Relaxed structures: CuMn4GaSe8

One point defect at a time was put into CuMn4GaSe8: Mn vacancy; Se vacancy (next to 1 Cu and 3 Mn); N interstitial. The perfect cell has 28 atoms. Its lattice was held, and the atoms relaxed.

CuMn4GaSe8 (I-4m2), spin-polarized, relaxed in PBEsol:
{"group": "I-4m2", "cell": {"a": 7.33, "c": 10.366}, "sites": [["Cu", "2a", 0, 0, 0], ["Ga", "2c", 0, 0.5, 0.25], ["Mn", "8i", 0, 0.2598, 0.6297], ["Se", "8i", 0, 0.2279, 0.386], ["Se", "8i", 0, 0.2622, 0.869]]}

A neutral Mn vacancy in CuMn4GaSe8 (I-4m2), 28-atom cell, spin-polarized, relaxed in PBEsol:
27
Lattice="5.1829 0 5.1829 5.1829 0 -5.1829 0 10.3657 0" pbc="T T T"
Se 4.072 3.98 -4.019
Mn 3.897 6.45 -3.827
Mn 6.493 1.409 -1.39
Se 6.592 3.816 -1.4
Mn 1.356 6.45 -1.286
Se 3.865 6.499 -1.317
Mn 3.842 9.04 -1.341
Se 3.937 1.267 -1.246
Se 6.369 9.229 -1.162
Se 1.164 3.98 -1.111
Cu 0.025 10.359 0.025
Cu 5.26 5.061 0.078
Se 6.321 1.178 1.139
Se 1.21 6.308 1.21
Se 4.021 9.229 1.186
Mn 3.793 1.409 1.31
Se 1.371 1.371 1.371
Se 3.783 3.816 1.41
Se 6.587 6.523 1.404
Mn 6.539 9.003 1.356
Se 9.004 8.955 1.353
Ga 7.653 2.756 2.47
Ga 2.536 7.813 2.536
Se 3.807 1.38 3.807
Mn 3.838 3.858 3.838
Se 6.535 8.955 3.821
Se 3.987 6.373 3.987

A neutral Mn vacancy in CuMn4GaSe8 (I-4m2), 28-atom cell, spin-polarized, relaxed in r2SCAN:
27
Lattice="5.306 0 5.306 5.306 0 -5.306 0 10.612 0" pbc="T T T"
Se 4.121 4.037 -4.088
Mn 4.001 6.603 -3.902
Se 3.924 9.184 -3.92
Mn 6.625 1.441 -1.433
Se 6.74 3.926 -1.401
Se 1.386 9.184 -1.382
Mn 3.942 9.255 -1.364
Se 3.995 1.328 -1.31
Mn 1.404 6.603 -1.305
Se 3.981 6.636 -1.325
Se 1.218 4.037 -1.185
Se 6.551 9.415 -1.231
Cu 0.023 10.6 0.023
Cu 5.396 5.184 0.09
Se 6.489 1.241 1.183
Se 4.075 9.415 1.245
Mn 3.873 1.441 1.319
Se 1.278 6.488 1.278
Se 1.373 1.387 1.373
Se 3.905 3.926 1.434
Se 6.746 6.672 1.44
Mn 6.684 9.231 1.378
Ga 7.829 2.808 2.523
Ga 2.6 7.989 2.6
Se 3.893 1.409 3.893
Mn 3.94 3.951 3.94
Se 4.055 6.556 4.055

A neutral Se vacancy (next to 1 Cu and 3 Mn) in CuMn4GaSe8 (I-4m2), 28-atom cell, spin-polarized, relaxed in PBEsol:
27
Lattice="5.1829 0 5.1829 5.1829 0 -5.1829 0 10.3657 0" pbc="T T T"
Mn 3.833 6.533 -3.803
Se 3.806 8.95 -3.773
Se 3.783 1.109 -1.4
Mn 1.38 6.533 -1.35
Se 1.41 8.95 -1.377
Mn 3.818 8.963 -1.364
Mn 6.25 1.329 -1.316
Se 6.602 3.772 -1.311
Se 3.834 6.526 -1.349
Se 6.296 9.191 -1.203
Cu 5.197 5.139 0.014
Cu 0.444 9.948 0.444
Mn 3.866 1.329 1.068
Se 3.98 9.191 1.113
Se 6.334 1.149 1.151
Se 9.199 4.052 1.157
Se 1.163 6.403 1.163
Mn 6.504 8.966 1.321
Se 3.872 3.772 1.419
Mn 1.37 3.883 1.37
Se 6.561 6.502 1.378
Se 1.464 1.354 1.464
Ga 7.655 2.705 2.472
Ga 2.537 7.849 2.537
Mn 3.851 4.169 3.851
Se 6.34 4.052 4.016
Se 4.033 6.626 4.033

A neutral Se vacancy (next to 1 Cu and 3 Mn) in CuMn4GaSe8 (I-4m2), 28-atom cell, spin-polarized, relaxed in r2SCAN:
27
Lattice="5.306 0 5.306 5.306 0 -5.306 0 10.612 0" pbc="T T T"
Mn 3.927 6.655 -3.916
Se 3.924 9.21 -3.877
Se 3.891 1.251 -1.415
Mn 6.436 1.403 -1.37
Se 6.724 3.885 -1.358
Se 3.95 6.614 -1.356
Mn 1.39 6.655 -1.379
Se 1.429 9.21 -1.382
Mn 3.969 9.199 -1.337
Se 6.575 9.427 -1.243
Cu 5.323 5.265 0.017
Cu 0.411 10.213 0.411
Mn 3.936 1.403 1.13
Se 6.514 1.24 1.208
Se 9.365 4.035 1.174
Se 1.237 6.567 1.237
Se 4.063 9.427 1.269
Se 3.948 3.885 1.418
Mn 1.379 3.96 1.379
Se 6.684 6.664 1.378
Mn 6.665 9.216 1.359
Se 1.462 1.376 1.462
Ga 7.86 2.747 2.554
Ga 2.614 8.012 2.614
Mn 3.902 4.197 3.902
Se 6.48 4.035 4.059
Se 4.063 6.734 4.063

A neutral N interstitial in CuMn4GaSe8 (I-4m2), 28-atom cell, spin-polarized, relaxed in PBEsol:
29
Lattice="5.1829 0 5.1829 5.1829 0 -5.1829 0 10.3657 0" pbc="T T T"
Mn 6.403 3.642 -3.756
Se 5.98 5.988 -3.345
Mn 6.531 1.276 -1.365
Se 3.793 6.557 -1.378
Mn 3.919 9.042 -1.421
Se 6.48 3.706 -1.294
Mn 8.985 3.862 -1.309
Se 6.452 9.136 -1.306
Se 4.006 1.193 -1.206
Se 9.191 6.407 -1.162
Mn 1.422 6.702 -1.067
Se 1.149 4.082 -1.025
Cu 5.12 5.164 0.032
N 1.832 7.024 0.74
Se 4.172 9.29 1.072
Se 6.368 1.184 1.165
Se 9.052 3.908 1.207
Mn 6.619 9.005 1.227
Se 1.373 1.231 1.347
Mn 3.84 1.383 1.309
Mn 8.821 6.424 1.32
Se 9.062 8.901 1.296
Se 3.703 3.838 1.392
Se 6.409 6.539 1.495
Ga 2.725 7.81 2.294
Ga 7.646 2.601 2.699
Se 6.621 9.099 3.704
Se 3.821 1.358 3.785
Cu 5.174 10.316 5.099

A neutral N interstitial in CuMn4GaSe8 (I-4m2), 28-atom cell, spin-polarized, relaxed in r2SCAN:
29
Lattice="5.306 0 5.306 5.306 0 -5.306 0 10.612 0" pbc="T T T"
Mn 6.575 3.701 -3.953
Se 6.074 6.116 -3.517
Mn 6.709 1.299 -1.376
Se 6.652 3.81 -1.365
Se 3.876 6.692 -1.389
Mn 3.999 9.249 -1.441
Se 4.083 1.253 -1.274
Se 9.338 6.593 -1.257
Se 6.636 9.317 -1.333
Se 1.217 4.112 -1.179
Mn 1.444 6.878 -0.915
Cu 5.281 5.299 -0.019
N 1.897 7.244 0.978
Se 4.239 9.491 1.144
Se 9.232 3.977 1.232
Se 6.575 1.225 1.252
Mn 3.963 1.42 1.33
Se 3.845 3.939 1.344
Mn 8.954 6.583 1.318
Se 9.261 9.14 1.326
Mn 6.751 9.198 1.302
Se 1.401 1.227 1.362
Se 6.51 6.675 1.518
Ga 2.826 8.06 2.441
Ga 7.88 2.649 2.721
Se 3.938 1.381 3.883
Mn 3.919 3.965 3.897
Se 6.737 9.326 3.854
Cu 5.272 10.571 5.242
